Relaxed structures: Si0.03125Ge0.96875/Si0.9375Sn0.0625 on Si(001)

Each layer is strained to the substrate's lattice, and an alloy is one quasirandom cell.

A superlattice of the two layers (Ge46Si48Sn2), relaxed in r2SCAN:
96
Lattice="7.682 0 0 0 7.682 0 0 0 34.0395" pbc="T T T"
Ge 3.843 3.843 0.659
Ge 7.681 3.856 0.687
Ge 3.848 7.681 0.673
Si 7.676 7.668 0.703
Ge 1.928 3.847 2.136
Ge 5.755 3.847 2.14
Ge 1.902 7.676 2.119
Ge 5.781 7.675 2.131
Ge 1.92 1.917 3.585
Ge 5.763 1.918 3.589
Ge 1.925 5.765 3.596
Ge 5.758 5.763 3.601
Ge 0.001 1.921 5.05
Ge 3.84 1.918 5.05
Ge 0.001 5.761 5.053
Ge 3.84 5.765 5.062
Ge 0.001 0.001 6.511
Ge 3.841 0.003 6.519
Ge 0.001 3.84 6.512
Ge 3.841 3.838 6.519
Ge 1.919 0.001 7.974
Ge 5.764 0.001 7.975
Ge 1.915 3.84 7.979
Ge 5.768 3.84 7.979
Ge 1.914 1.918 9.438
Ge 5.768 1.918 9.44
Ge 1.915 5.764 9.437
Ge 5.767 5.764 9.438
Ge 0.001 1.895 10.914
Ge 3.84 1.922 10.888
Ge 0.001 5.787 10.913
Ge 3.84 5.76 10.888
Si 0.003 0 12.342
Ge 3.838 0 12.345
Ge 0.001 3.841 12.35
Ge 3.84 3.841 12.351
Ge 1.891 0.001 13.782
Ge 5.791 0.001 13.769
Ge 1.919 3.84 13.813
Ge 5.763 3.84 13.809
Ge 5.769 5.775 15.245
Ge 1.914 1.912 15.263
Ge 5.767 1.907 15.251
Ge 1.913 5.77 15.258
Ge 3.847 1.907 16.716
Ge 7.675 1.914 16.731
Ge 3.847 5.775 16.705
Ge 7.675 5.768 16.726
Si 3.855 3.847 18.097
Si 7.667 3.843 18.122
Si 3.842 7.675 18.136
Si 7.68 7.68 18.147
Si 1.929 3.846 19.432
Si 5.751 3.846 19.493
Si 1.926 7.675 19.498
Si 5.755 7.676 19.505
Si 1.935 1.953 20.808
Si 1.922 5.726 20.833
Si 5.745 1.923 20.856
Si 5.757 5.758 20.88
Si 0.021 1.945 22.157
Si 3.817 1.944 22.221
Si 0.02 5.734 22.219
Si 3.817 5.735 22.228
Si 0.11 0.03 23.481
Si 3.721 0 23.532
Si 0.002 3.804 23.593
Si 3.838 3.837 23.641
Si 1.892 0.029 24.976
Sn 5.778 0.026 24.994
Si 1.897 3.818 24.986
Si 5.785 3.805 24.994
Si 1.806 5.764 26.289
Si 1.916 1.927 26.407
Si 5.887 5.634 26.407
Si 5.758 2.039 26.524
Si 0.024 1.945 27.824
Si 3.812 1.954 27.84
Si 0.036 5.738 27.815
Sn 3.815 5.74 27.823
Si 0.004 0.003 29.167
Si 0.038 3.839 29.218
Si 3.841 0.12 29.278
Si 3.811 3.73 29.343
Si 1.897 0.024 30.587
Si 5.789 0.024 30.58
Si 5.796 3.821 30.598
Si 1.89 3.82 30.661
Si 5.77 5.77 31.934
Si 1.884 1.901 32.006
Si 5.802 1.915 31.98
Si 1.914 5.782 31.958
Si 3.848 1.913 33.3
Si 3.848 5.77 33.294
Si 7.677 5.795 33.326
Si 7.677 1.889 33.387
